Relaxed point defects in Sm3Si6N11 (P4bm)

Each is one defect in a periodic cell, named by the atoms that it adds and removes. Nearby atoms may have rearranged, and its site needn't be the most stable one. Unless it was free, the lattice is the bulk crystal's, which may come from another functional.

P in place of one Si atom (N44PSi23Sm12, atomic moments summing to 0.5 μB), relaxed in r2SCAN:
80
Lattice="0 0 9.7084 10.0044 0 0 0 10.0044 0" pbc="T T T"
Sm 1.8 6.847 0.047
Sm 0.002 9.994 0.036
Sm 3.195 1.8 0.072
Sm 8.158 3.194 0.051
Sm 6.838 8.19 0.05
Si 6.183 1.183 0.299
Si 1.194 3.835 0.324
Si 8.816 6.174 0.303
Si 3.829 8.814 0.296
N 5.019 9.988 0.444
N 9.992 4.983 0.466
N 7.739 0.806 0.942
N 7.259 5.775 0.945
N 4.2 7.254 0.948
N 9.231 7.718 0.946
N 2.287 9.25 0.94
N 0.825 2.274 1.046
N 5.76 2.73 0.952
N 2.747 4.222 0.959
Si 7.992 0.802 2.637
Si 2.026 9.216 2.636
P 0.808 2.037 2.667
Si 5.811 2.917 2.67
Si 2.93 4.176 2.669
Si 7.074 5.817 2.663
Si 4.174 7.084 2.667
Si 9.214 7.964 2.652
N 1.796 0.841 3.229
N 9.287 1.874 3.227
N 4.213 3.169 3.247
N 6.794 4.227 3.231
N 3.184 5.767 3.246
N 5.768 6.81 3.227
N 0.794 8.179 3.265
N 8.192 9.231 3.264
N 1.513 3.389 3.434
N 8.451 6.57 3.45
N 3.43 8.479 3.446
N 6.619 1.567 3.46
Sm 4.997 5.006 4.853
Sm 6.819 8.176 4.935
Sm 9.999 9.991 4.879
Sm 3.205 1.817 5.013
Sm 8.158 3.22 4.966
Sm 1.814 6.831 4.957
Si 6.207 1.178 5.121
Si 1.158 3.796 5.136
Si 8.823 6.191 5.115
Si 3.818 8.83 5.117
N 5.016 0 5.239
N 0.001 5.001 5.23
N 7.745 0.79 5.809
N 0.754 2.268 5.818
N 5.752 2.711 5.797
N 2.701 4.213 5.801
N 7.291 5.749 5.797
N 4.228 7.288 5.794
N 9.234 7.724 5.8
N 2.289 9.272 5.798
Si 7.919 0.793 7.528
Si 0.784 2.083 7.536
Si 5.782 2.899 7.513
Si 2.897 4.201 7.522
Si 7.096 5.788 7.513
Si 4.21 7.094 7.51
Si 9.215 7.909 7.517
Si 2.095 9.223 7.517
N 0.812 8.184 8.044
N 1.825 0.81 8.074
N 9.198 1.822 8.092
N 4.192 3.189 8.068
N 6.791 4.198 8.065
N 3.2 5.793 8.065
N 5.799 6.796 8.067
N 8.184 9.193 8.057
N 6.521 1.522 8.316
N 8.485 6.514 8.315
N 3.479 8.475 8.314
N 1.519 3.464 8.351
Sm 4.997 5.005 9.699

P in place of one Si atom (N44PSi23Sm12, charge +1), relaxed in HSE06:
80
Lattice="0 0 9.7084 10.0044 0 0 0 10.0044 0" pbc="T T T"
Sm 3.201 1.818 0.044
Sm 8.138 3.19 0.021
Sm 1.824 6.829 0.017
Sm 6.821 8.156 0.017
Si 6.191 1.17 0.301
Si 1.188 3.818 0.324
Si 8.818 6.174 0.3
Si 3.818 8.811 0.295
N 9.992 4.977 0.447
N 5.015 9.982 0.428
N 7.759 0.809 0.949
N 5.771 2.722 0.95
N 7.256 5.781 0.941
N 4.186 7.248 0.947
N 9.219 7.731 0.944
N 2.263 9.231 0.943
N 2.744 4.2 0.957
N 0.834 2.25 1.059
Si 2.063 9.193 2.648
Si 7.954 0.812 2.653
P 0.82 2.055 2.684
Si 5.803 2.914 2.666
Si 2.93 4.17 2.664
Si 7.065 5.807 2.656
Si 4.174 7.069 2.663
Si 9.199 7.927 2.659
N 1.757 0.812 3.208
N 9.301 1.828 3.207
N 4.206 3.161 3.247
N 6.786 4.221 3.23
N 3.181 5.759 3.246
N 5.765 6.8 3.228
N 0.778 8.209 3.236
N 8.229 9.242 3.238
N 1.518 3.38 3.445
N 6.609 1.571 3.473
N 8.438 6.561 3.458
N 3.435 8.459 3.46
Sm 4.991 4.998 4.839
Sm 8.139 3.207 4.916
Sm 1.821 6.832 4.9
Sm 6.824 8.162 4.878
Sm 9.992 9.985 4.874
Sm 3.2 1.82 4.961
Si 6.204 1.175 5.14
Si 8.818 6.181 5.129
Si 3.819 8.82 5.136
Si 1.159 3.788 5.156
N 10.003 4.991 5.216
N 5.014 9.999 5.231
N 7.754 0.799 5.811
N 0.768 2.247 5.82
N 5.764 2.718 5.798
N 2.712 4.185 5.801
N 7.276 5.755 5.793
N 4.207 7.267 5.795
N 9.222 7.724 5.797
N 2.276 9.252 5.797
Si 7.921 0.792 7.531
Si 0.792 2.068 7.537
Si 5.787 2.898 7.515
Si 2.902 4.183 7.525
Si 7.085 5.786 7.51
Si 4.196 7.075 7.511
Si 9.202 7.904 7.515
Si 2.089 9.206 7.517
N 1.803 0.783 8.101
N 9.217 1.786 8.118
N 4.198 3.18 8.078
N 6.789 4.197 8.072
N 3.191 5.775 8.072
N 5.787 6.786 8.071
N 0.789 8.2 8.07
N 8.201 9.201 8.08
N 6.536 1.528 8.322
N 8.467 6.521 8.317
N 3.458 8.452 8.319
N 1.53 3.437 8.356
Sm 4.99 4.997 9.677
Sm 9.997 9.976 9.676

P in place of one Si atom (N44PSi23Sm12, atomic moments summing to 0.5 μB), relaxed in HSE06:
80
Lattice="0 0 9.7084 10.0044 0 0 0 10.0044 0" pbc="T T T"
Sm 3.186 1.808 0.041
Sm 8.149 3.187 0.02
Sm 1.812 6.856 0.017
Sm 6.845 8.181 0.018
Sm 0.001 9.994 0.028
Si 6.186 1.184 0.306
Si 1.196 3.831 0.332
Si 8.815 6.177 0.309
Si 3.826 8.812 0.302
N 9.993 4.982 0.448
N 5.018 9.989 0.428
N 7.748 0.817 0.945
N 7.253 5.787 0.947
N 9.22 7.727 0.948
N 2.278 9.238 0.942
N 5.773 2.737 0.956
N 2.753 4.208 0.963
N 4.187 7.249 0.953
N 0.838 2.266 1.057
Si 7.999 0.81 2.641
Si 2.02 9.208 2.638
P 0.817 2.032 2.676
Si 5.818 2.923 2.674
Si 2.935 4.168 2.673
Si 7.067 5.825 2.665
Si 4.165 7.077 2.671
Si 9.206 7.972 2.654
N 1.796 0.831 3.234
N 9.296 1.872 3.232
N 6.792 4.237 3.24
N 5.759 6.809 3.237
N 4.221 3.171 3.256
N 3.183 5.759 3.256
N 0.786 8.179 3.271
N 8.191 9.24 3.27
N 1.528 3.375 3.445
N 6.633 1.583 3.469
N 8.435 6.585 3.458
N 3.416 8.464 3.456
Sm 4.996 5.005 4.838
Sm 8.149 3.214 4.931
Sm 1.822 6.837 4.922
Sm 6.825 8.169 4.9
Sm 9.996 9.992 4.859
Sm 3.198 1.826 4.975
Si 6.211 1.181 5.126
Si 1.161 3.793 5.144
Si 8.822 6.194 5.121
Si 3.816 8.829 5.123
N 5.015 0.003 5.218
N 0.001 4.999 5.21
N 7.754 0.804 5.813
N 0.768 2.259 5.823
N 5.766 2.719 5.8
N 2.71 4.195 5.806
N 7.284 5.76 5.799
N 4.214 7.281 5.798
N 9.223 7.731 5.803
N 2.281 9.261 5.801
Si 7.928 0.802 7.533
Si 0.793 2.074 7.54
Si 5.79 2.906 7.516
Si 2.905 4.191 7.527
Si 7.089 5.796 7.515
Si 4.2 7.085 7.513
Si 9.207 7.918 7.521
Si 2.088 9.215 7.521
N 1.827 0.801 8.086
N 9.208 1.822 8.104
N 4.201 3.188 8.08
N 6.788 4.208 8.076
N 3.198 5.783 8.075
N 5.789 6.796 8.076
N 0.803 8.185 8.056
N 8.184 9.203 8.068
N 6.537 1.538 8.325
N 8.469 6.53 8.324
N 3.463 8.459 8.323
N 1.535 3.445 8.362
Sm 4.994 5.006 9.684

P in place of one Si atom (N44PSi23Sm12, charge -1), relaxed in HSE06:
80
Lattice="0 0 9.7084 10.0044 0 0 0 10.0044 0" pbc="T T T"
Sm 3.152 1.835 0.041
Sm 8.175 3.159 0.028
Sm 5.009 5.008 0.01
Sm 1.834 6.829 0.042
Sm 6.833 8.18 0.06
Si 6.168 1.19 0.281
Si 8.815 6.18 0.308
Si 3.82 8.823 0.28
N 4.963 0.035 0.391
Si 1.182 3.826 0.361
N 9.987 4.989 0.427
N 7.689 0.724 0.937
N 0.75 2.247 0.929
N 5.815 2.745 0.95
N 4.28 7.297 0.944
N 2.268 9.177 0.94
N 2.733 4.228 0.975
N 7.264 5.789 0.96
N 9.216 7.727 0.959
P 0.469 1.288 2.243
Si 7.884 0.73 2.649
Si 2.057 9.167 2.649
Si 5.824 2.928 2.667
Si 2.895 4.221 2.709
Si 7.11 5.808 2.681
Si 4.253 7.123 2.662
Si 9.209 7.919 2.673
N 1.759 0.795 3.198
N 9.202 1.753 3.197
N 4.245 3.23 3.221
N 6.837 4.214 3.236
N 3.28 5.825 3.213
N 5.832 6.834 3.243
N 0.793 8.164 3.258
N 8.165 9.171 3.261
N 6.542 1.534 3.46
N 8.498 6.518 3.473
N 3.472 8.493 3.455
N 1.603 3.587 3.555
Sm 3.097 1.906 4.803
Sm 5.024 5.005 4.831
Sm 8.254 3.159 4.872
Sm 1.869 6.769 4.863
Sm 6.822 8.178 4.946
Sm 9.998 9.98 4.884
Si 6.178 1.197 5.147
Si 1.199 3.856 5.149
Si 3.813 8.837 5.147
Si 8.822 6.188 5.167
N 5.017 9.997 5.284
N 9.986 5.011 5.376
N 7.741 0.791 5.793
N 0.775 2.289 5.817
N 5.808 2.753 5.809
N 7.257 5.804 5.815
N 4.212 7.275 5.807
N 9.192 7.754 5.809
N 2.251 9.209 5.791
N 2.75 4.244 5.874
Si 7.916 0.801 7.51
Si 0.802 2.089 7.526
Si 5.805 2.929 7.522
Si 7.079 5.809 7.528
Si 4.202 7.082 7.523
Si 9.192 7.916 7.521
Si 2.075 9.196 7.507
Si 2.925 4.201 7.569
N 1.805 0.782 8.072
N 9.205 1.805 8.071
N 4.227 3.201 8.124
N 6.8 4.224 8.102
N 3.22 5.791 8.132
N 5.789 6.811 8.092
N 0.788 8.173 8.068
N 8.169 9.205 8.063
N 6.545 1.548 8.313
N 8.456 6.544 8.334
N 3.453 8.458 8.312
N 1.55 3.444 8.376
Sm 9.994 9.978 9.652

P in place of one Si atom (N44PSi23Sm12, charge -2, atomic moments summing to 0.5 μB), loosely relaxed in HSE06:
80
Lattice="0 0 9.7084 10.0044 0 0 0 10.0044 0" pbc="T T T"
Sm 5.002 5.014 0.014
Sm 3.144 1.838 0.072
Sm 8.171 3.162 0.052
Sm 1.825 6.835 0.067
Sm 6.831 8.191 0.077
Si 6.164 1.196 0.271
Si 8.809 6.189 0.299
Si 3.811 8.83 0.269
N 4.955 0.042 0.384
Si 1.171 3.821 0.358
N 9.977 4.991 0.424
N 7.677 0.728 0.941
N 0.743 2.244 0.938
N 2.266 9.184 0.946
N 5.805 2.746 0.958
N 2.716 4.24 0.986
N 7.262 5.795 0.968
N 4.281 7.311 0.952
N 9.212 7.728 0.966
P 0.458 1.278 2.258
Si 7.875 0.738 2.652
Si 5.815 2.935 2.673
Si 2.887 4.234 2.717
Si 7.104 5.817 2.688
Si 4.25 7.134 2.669
Si 9.205 7.93 2.68
Si 2.053 9.175 2.654
N 1.787 0.818 3.177
N 9.18 1.794 3.173
N 4.235 3.24 3.224
N 6.822 4.225 3.243
N 3.278 5.835 3.219
N 0.803 8.142 3.24
N 8.133 9.168 3.245
N 5.828 6.843 3.252
N 6.531 1.542 3.467
N 8.494 6.523 3.48
N 3.472 8.503 3.463
N 1.595 3.609 3.57
Sm 3.08 1.907 4.804
Sm 5.015 5.014 4.841
Sm 8.266 3.149 4.864
Sm 1.85 6.793 4.867
Sm 6.835 8.203 4.949
Sm 9.996 10.002 4.904
Si 6.166 1.212 5.158
Si 1.201 3.874 5.168
Si 8.81 6.189 5.179
Si 3.813 8.838 5.159
N 5.013 -0.001 5.293
N 9.98 5.019 5.392
N 7.721 0.806 5.797
N 0.779 2.312 5.825
N 5.795 2.766 5.819
N 7.243 5.812 5.823
N 4.207 7.274 5.817
N 9.185 7.748 5.809
N 2.26 9.212 5.795
N 2.754 4.256 5.889
Si 7.948 0.803 7.502
Si 0.794 2.06 7.525
Si 5.807 2.938 7.534
Si 7.071 5.825 7.538
Si 4.184 7.086 7.535
Si 9.193 7.959 7.511
Si 2.03 9.207 7.501
Si 2.922 4.197 7.586
N 1.832 0.793 8.106
N 9.195 1.842 8.102
N 4.229 3.205 8.142
N 6.794 4.24 8.115
N 5.773 6.818 8.104
N 0.788 8.145 8.098
N 8.131 9.205 8.089
N 3.213 5.789 8.15
N 6.557 1.56 8.314
N 8.444 6.569 8.335
N 3.429 8.459 8.313
N 1.549 3.433 8.383
Sm 9.986 9.977 9.641

P in place of one Si atom (N44PSi23Sm12, charge -3), loosely relaxed in HSE06:
80
Lattice="0 0 9.7084 10.0044 0 0 0 10.0044 0" pbc="T T T"
Sm 4.991 4.988 0
Sm 1.82 6.892 0.099
Sm 6.817 8.207 0.08
Sm 3.045 1.798 0.22
Si 1.099 3.878 0.242
Si 6.166 1.212 0.267
Si 8.811 6.241 0.276
Si 3.844 8.83 0.309
N 4.985 0.04 0.408
N 0.094 5.209 0.351
N 0.261 2.471 0.654
N 7.691 0.741 0.92
N 5.806 2.755 0.944
N 9.153 7.789 0.95
N 2.662 4.132 0.96
N 7.292 5.772 0.955
N 4.325 7.304 0.952
N 2.326 9.215 0.998
P 0.758 1.525 2.125
Si 7.995 0.769 2.62
Si 5.826 2.914 2.656
Si 2.888 4.158 2.68
Si 7.135 5.805 2.675
Si 4.305 7.087 2.657
Si 9.226 7.913 2.662
Si 2.1 9.148 2.716
N 9.319 1.771 3.147
N 4.227 3.148 3.203
N 6.811 4.222 3.239
N 3.379 5.746 3.155
N 5.886 6.857 3.238
N 0.832 8.063 3.194
N 8.232 9.196 3.247
N 6.609 1.547 3.437
N 1.879 0.597 3.539
N 8.52 6.511 3.477
N 3.491 8.379 3.491
N 1.57 3.703 3.58
Sm 8.337 3.081 4.788
Sm 5.049 4.992 4.838
Sm 1.924 6.691 4.797
Sm 0.094 9.981 4.817
Sm 3.126 1.88 4.876
Sm 6.873 8.225 4.931
Si 6.172 1.2 5.107
N 4.993 0 5.238
Si 1.214 3.875 5.185
Si 8.826 6.189 5.186
Si 3.81 8.801 5.164
N 9.951 4.981 5.427
N 7.704 0.757 5.757
N 0.823 2.292 5.806
N 5.77 2.737 5.784
N 7.235 5.879 5.808
N 4.244 7.25 5.834
N 9.217 7.754 5.814
N 2.765 4.329 5.87
N 2.265 9.104 5.869
Si 7.887 0.803 7.464
Si 0.795 2.102 7.514
Si 5.763 2.94 7.498
Si 7.038 5.852 7.514
Si 9.177 7.947 7.521
Si 2.923 4.229 7.565
Si 4.184 7.089 7.553
Si 2.057 9.192 7.556
N 9.171 1.812 7.948
N 6.73 4.266 8.041
N 8.122 9.217 8.046
N 1.788 0.797 8.105
N 4.197 3.206 8.123
N 5.766 6.838 8.13
N 0.749 8.212 8.133
N 3.201 5.809 8.177
N 6.528 1.569 8.293
N 1.51 3.509 8.28
N 8.411 6.583 8.319
N 3.445 8.47 8.351
Sm 9.959 0.064 9.69
Sm 8.167 3.178 9.682

One interstitial H atom (HN44Si24Sm12, charge +1), loosely relaxed in r2SCAN:
81
Lattice="0 0 9.7084 10.0044 0 0 0 10.0044 0" pbc="T T T"
Sm 3.132 1.86 0.018
Sm 6.861 8.137 0.015
Sm 8.206 3.207 0.088
Sm 1.782 6.788 0.082
Si 6.227 1.224 0.277
Si 1.174 3.818 0.28
Si 8.821 6.174 0.28
Si 3.768 8.773 0.278
N 10 4.996 0.438
N 5 9.997 0.658
N 7.737 0.773 0.93
N 0.764 2.268 0.926
N 5.764 2.731 0.929
N 2.723 4.227 0.927
N 7.271 5.768 0.926
N 4.218 7.261 0.928
N 9.228 7.724 0.926
N 2.257 9.229 0.929
H 5.001 9.997 1.706
Si 0.786 2.085 2.648
Si 2.906 4.206 2.649
Si 7.084 5.789 2.648
Si 9.205 7.909 2.648
Si 7.918 0.792 2.654
Si 5.791 2.915 2.653
Si 4.197 7.077 2.651
Si 2.075 9.203 2.652
N 1.794 0.789 3.205
N 9.2 1.805 3.21
N 4.201 3.198 3.206
N 6.808 4.196 3.205
N 3.184 5.796 3.211
N 5.788 6.797 3.202
N 0.792 8.189 3.207
N 8.196 9.205 3.203
N 6.502 1.501 3.421
N 1.525 3.466 3.441
N 8.466 6.528 3.44
N 3.488 8.492 3.422
Sm 5 4.996 4.839
Sm 9.995 9.995 4.841
Sm 3.174 1.818 4.921
Sm 8.179 3.183 4.936
Sm 1.804 6.814 4.935
Sm 6.821 8.172 4.919
Si 6.173 1.172 5.12
Si 1.173 3.82 5.121
Si 8.819 6.176 5.121
Si 3.818 8.823 5.121
N 9.998 4.998 5.268
N 4.996 9.999 5.268
N 7.718 0.762 5.783
N 0.751 2.277 5.783
N 5.761 2.717 5.782
N 2.716 4.241 5.783
N 7.277 5.754 5.784
N 4.232 7.279 5.781
N 9.239 7.719 5.784
N 2.274 9.236 5.784
Si 7.897 0.772 7.497
Si 0.756 2.099 7.496
Si 5.773 2.897 7.495
Si 2.894 4.235 7.496
Si 7.098 5.76 7.497
Si 4.22 7.099 7.495
Si 9.234 7.897 7.497
Si 2.095 9.223 7.497
N 1.769 0.802 8.057
N 9.166 1.813 8.065
N 4.19 3.222 8.057
N 6.813 4.165 8.066
N 3.181 5.829 8.064
N 5.802 6.772 8.059
N 0.825 8.183 8.064
N 8.222 9.194 8.059
N 6.444 1.444 8.288
N 1.515 3.477 8.3
N 8.478 6.517 8.301
N 3.547 8.55 8.29
Sm 4.997 4.995 9.687
Sm 9.996 9.999 9.684

One interstitial H atom (HN44Si24Sm12, charge -1), loosely relaxed in r2SCAN:
81
Lattice="0 0 9.7084 10.0044 0 0 0 10.0044 0" pbc="T T T"
Sm 5.002 4.999 0.006
Sm 3.168 1.811 0.08
Sm 8.188 3.166 0.08
Sm 1.81 6.838 0.076
Sm 6.84 8.19 0.081
Si 6.181 1.184 0.301
Si 1.185 3.824 0.301
Si 8.817 6.179 0.301
Si 3.825 8.818 0.301
N 10.003 5.002 0.434
N 5.004 10.002 0.435
N 7.725 0.775 0.946
N 0.778 2.279 0.945
N 5.773 2.736 0.949
N 2.737 4.231 0.949
N 7.266 5.771 0.949
N 4.23 7.265 0.948
N 9.226 7.723 0.946
N 2.281 9.228 0.946
H 0.002 9.999 1.976
Si 7.971 0.785 2.657
Si 0.787 2.033 2.657
Si 5.808 2.912 2.669
Si 2.915 4.194 2.669
Si 7.089 5.807 2.669
Si 4.196 7.089 2.669
Si 9.218 7.97 2.658
Si 2.032 9.217 2.657
N 4.217 3.196 3.232
N 6.802 4.217 3.233
N 3.202 5.784 3.233
N 5.787 6.805 3.231
N 1.856 0.805 3.278
N 9.198 1.857 3.276
N 0.806 8.144 3.276
N 8.148 9.197 3.279
N 6.552 1.533 3.451
N 1.534 3.453 3.451
N 8.469 6.549 3.452
N 3.452 8.467 3.452
Sm 5.002 5.001 4.846
Sm 0.002 10.001 4.856
Sm 3.181 1.822 4.954
Sm 8.18 3.181 4.952
Sm 1.821 6.821 4.952
Sm 6.823 8.179 4.955
Si 6.189 1.179 5.123
Si 1.179 3.815 5.123
Si 8.825 6.187 5.123
Si 3.817 8.825 5.123
N 5.003 0 5.272
N 0 5.001 5.273
N 7.726 0.77 5.804
N 0.771 2.279 5.805
N 5.767 2.721 5.802
N 2.721 4.236 5.802
N 7.282 5.766 5.803
N 4.239 7.283 5.802
N 9.232 7.724 5.805
N 2.28 9.232 5.806
Si 7.91 0.79 7.515
Si 0.791 2.093 7.516
Si 5.792 2.907 7.517
Si 2.909 4.211 7.516
Si 7.094 5.791 7.517
Si 4.213 7.094 7.516
Si 9.211 7.909 7.516
Si 2.094 9.212 7.516
N 1.821 0.807 8.059
N 9.196 1.82 8.059
N 4.203 3.2 8.077
N 6.801 4.202 8.078
N 3.202 5.799 8.078
N 5.8 6.8 8.08
N 0.806 8.182 8.058
N 8.181 9.195 8.059
N 6.526 1.525 8.319
N 1.527 3.477 8.319
N 8.476 6.524 8.319
N 3.477 8.474 8.319
Sm 0 9.999 9.689

One interstitial H atom (HN44Si24Sm12, atomic moments summing to 0.7 μB), loosely relaxed in r2SCAN:
81
Lattice="0 0 9.7084 10.0044 0 0 0 10.0044 0" pbc="T T T"
Sm 3.173 1.823 0.076
Sm 8.176 3.175 0.078
Sm 1.826 6.829 0.073
Sm 6.829 8.18 0.075
Si 6.183 1.181 0.293
Si 1.183 3.821 0.292
Si 8.821 6.181 0.292
Si 3.823 8.821 0.292
N 0.001 5.003 0.433
N 5.003 10.003 0.433
N 7.731 0.773 0.947
N 0.773 2.274 0.947
N 5.767 2.729 0.946
N 2.732 4.233 0.945
N 7.273 5.767 0.945
N 4.237 7.272 0.944
N 9.226 7.729 0.947
N 2.276 9.23 0.946
H 0.015 9.996 2.213
Si 7.915 0.792 2.662
Si 0.798 2.085 2.661
Si 5.795 2.912 2.662
Si 2.913 4.208 2.662
Si 7.09 5.792 2.661
Si 4.209 7.089 2.661
Si 9.204 7.917 2.661
Si 2.088 9.21 2.66
N 1.822 0.799 3.239
N 9.208 1.809 3.238
N 4.207 3.203 3.228
N 6.805 4.204 3.227
N 3.198 5.797 3.226
N 5.796 6.798 3.228
N 0.794 8.192 3.236
N 8.181 9.202 3.239
N 6.53 1.53 3.458
N 1.531 3.473 3.457
N 8.472 6.528 3.457
N 3.472 8.47 3.457
Sm 10.002 -0.001 4.879
Sm 3.19 1.832 4.946
Sm 8.171 3.183 4.947
Sm 5.001 5 4.852
Sm 1.832 6.817 4.942
Sm 6.816 8.171 4.947
Si 6.185 1.178 5.138
Si 1.179 3.819 5.137
Si 8.825 6.183 5.137
Si 3.819 8.825 5.137
N 0.001 5.002 5.282
N 5.002 10.003 5.283
N 7.73 0.772 5.8
N 0.773 2.274 5.8
N 5.765 2.724 5.8
N 2.725 4.238 5.8
N 7.28 5.762 5.8
N 4.238 7.279 5.799
N 9.229 7.729 5.8
N 2.274 9.231 5.799
Si 7.909 0.793 7.515
Si 0.792 2.094 7.515
Si 5.79 2.908 7.517
Si 2.911 4.211 7.516
Si 7.093 5.789 7.516
Si 4.214 7.093 7.515
Si 9.211 7.909 7.515
Si 2.094 9.21 7.515
N 1.807 0.799 8.066
N 9.202 1.809 8.067
N 4.201 3.197 8.075
N 6.801 4.201 8.077
N 3.203 5.8 8.076
N 5.803 6.804 8.074
N 0.801 8.193 8.065
N 8.197 9.203 8.067
N 6.525 1.524 8.313
N 1.525 3.478 8.312
N 8.478 6.524 8.312
N 3.478 8.476 8.313
Sm 5.003 5 9.705
Sm 0.001 10.002 9.665

One interstitial H atom (HN44Si24Sm12, charge +1), loosely relaxed in HSE06:
81
Lattice="0 0 9.7084 10.0044 0 0 0 10.0044 0" pbc="T T T"
Sm 8.202 3.203 0.049
Sm 1.787 6.794 0.045
Si 6.231 1.23 0.279
Si 1.174 3.819 0.288
Si 8.82 6.178 0.288
Si 3.761 8.764 0.279
N 9.999 4.998 0.423
N 4.997 9.997 0.637
N 7.744 0.787 0.936
N 0.775 2.264 0.932
N 5.782 2.741 0.936
N 2.728 4.215 0.931
N 7.266 5.779 0.931
N 4.206 7.252 0.936
N 9.216 7.732 0.931
N 2.25 9.213 0.936
H 4.998 9.998 1.673
Si 7.925 0.8 2.658
Si 0.793 2.078 2.653
Si 5.8 2.924 2.659
Si 2.912 4.197 2.654
Si 7.08 5.796 2.653
Si 4.19 7.069 2.659
Si 9.198 7.917 2.653
Si 2.066 9.195 2.659
N 1.793 0.781 3.215
N 9.209 1.805 3.222
N 4.21 3.198 3.215
N 6.808 4.206 3.22
N 3.183 5.786 3.222
N 5.781 6.793 3.214
N 0.783 8.189 3.22
N 8.197 9.214 3.213
N 6.518 1.517 3.431
N 3.472 8.475 3.432
N 1.539 3.451 3.451
N 8.452 6.543 3.451
Sm 4.998 4.994 4.819
Sm 9.996 9.997 4.819
Sm 3.164 1.827 4.885
Sm 8.174 3.176 4.901
Sm 1.815 6.822 4.899
Sm 6.83 8.165 4.883
Si 6.177 1.176 5.128
Si 1.174 3.818 5.129
Si 8.817 6.179 5.128
Si 3.817 8.82 5.128
N 4.997 10 5.246
N 10 5 5.251
N 7.727 0.774 5.787
N 0.763 2.27 5.788
N 5.774 2.725 5.788
N 2.723 4.227 5.788
N 7.27 5.766 5.789
N 4.219 7.27 5.787
N 9.227 7.727 5.788
N 2.267 9.223 5.786
Si 7.905 0.78 7.501
Si 0.765 2.091 7.501
Si 5.781 2.904 7.502
Si 2.899 4.225 7.501
Si 7.092 5.769 7.501
Si 4.211 7.09 7.5
Si 9.226 7.904 7.501
Si 2.086 9.215 7.499
N 1.768 0.792 8.069
N 9.177 1.811 8.075
N 4.199 3.224 8.068
N 6.813 4.176 8.076
N 3.179 5.819 8.074
N 5.793 6.771 8.069
N 0.815 8.184 8.075
N 8.223 9.203 8.069
N 6.46 1.459 8.293
N 1.53 3.461 8.312
N 8.463 6.533 8.312
N 3.529 8.533 8.294
Sm 3.125 1.869 9.697
Sm 4.997 4.996 9.666
Sm 6.87 8.127 9.696
Sm 9.997 9.999 9.665

One interstitial H atom (HN44Si24Sm12, atomic moments summing to 0.6 μB), relaxed in HSE06:
81
Lattice="0 0 9.7084 10.0044 0 0 0 10.0044 0" pbc="T T T"
Sm 3.084 1.816 0.004
Sm 8.217 3.22 0.052
Sm 1.802 6.855 0.052
Si 3.918 8.746 0.213
Si 6.243 1.252 0.319
Si 1.174 3.829 0.282
Si 8.82 6.212 0.28
N 9.991 5.001 0.4
N 4.936 0.142 0.741
N 7.779 0.841 0.947
N 0.763 2.271 0.929
N 5.847 2.796 0.947
N 2.731 4.199 0.937
N 7.276 5.785 0.939
N 4.22 7.201 0.942
N 9.349 7.711 0.939
N 2.337 9.197 0.899
H 4.827 0.233 1.763
Si 0.805 2.076 2.647
Si 9.239 7.918 2.64
Si 2.108 9.195 2.615
Si 7.949 0.812 2.661
Si 5.834 2.943 2.665
Si 2.928 4.191 2.653
Si 7.094 5.799 2.655
Si 4.2 7.052 2.656
N 1.826 0.783 3.181
N 9.233 1.805 3.248
N 4.235 3.202 3.214
N 6.838 4.214 3.249
N 3.193 5.773 3.241
N 5.788 6.78 3.229
N 0.814 8.213 3.226
N 8.228 9.217 3.201
N 6.542 1.528 3.441
N 8.47 6.554 3.444
N 3.489 8.466 3.423
N 1.558 3.441 3.453
Sm 5.004 4.992 4.831
Sm 0.012 9.995 4.811
Sm 3.174 1.827 4.879
Sm 8.178 3.167 4.935
Sm 1.821 6.827 4.883
Sm 6.847 8.169 4.863
Si 6.178 1.17 5.128
Si 1.184 3.811 5.126
Si 8.824 6.177 5.12
Si 3.813 8.814 5.116
N 0.009 5.001 5.239
N 4.999 9.99 5.23
N 7.721 0.765 5.793
N 0.755 2.268 5.783
N 5.76 2.708 5.798
N 2.733 4.194 5.791
N 7.283 5.744 5.774
N 4.19 7.256 5.765
N 9.209 7.729 5.782
N 2.261 9.235 5.768
Si 7.886 0.768 7.512
Si 0.751 2.082 7.497
Si 5.771 2.881 7.515
Si 2.894 4.201 7.506
Si 7.084 5.741 7.485
Si 4.171 7.064 7.478
Si 9.184 7.905 7.5
Si 2.054 9.2 7.484
N 5.746 6.696 8.014
N 1.745 0.78 8.059
N 9.163 1.805 8.065
N 4.189 3.196 8.083
N 6.822 4.148 8.06
N 3.145 5.797 8.066
N 0.772 8.192 8.058
N 8.19 9.195 8.076
N 6.446 1.442 8.315
N 1.516 3.448 8.306
N 8.439 6.521 8.296
N 3.468 8.493 8.254
Sm 4.986 4.975 9.668
Sm 6.724 8.069 9.66
Sm 9.972 9.978 9.663
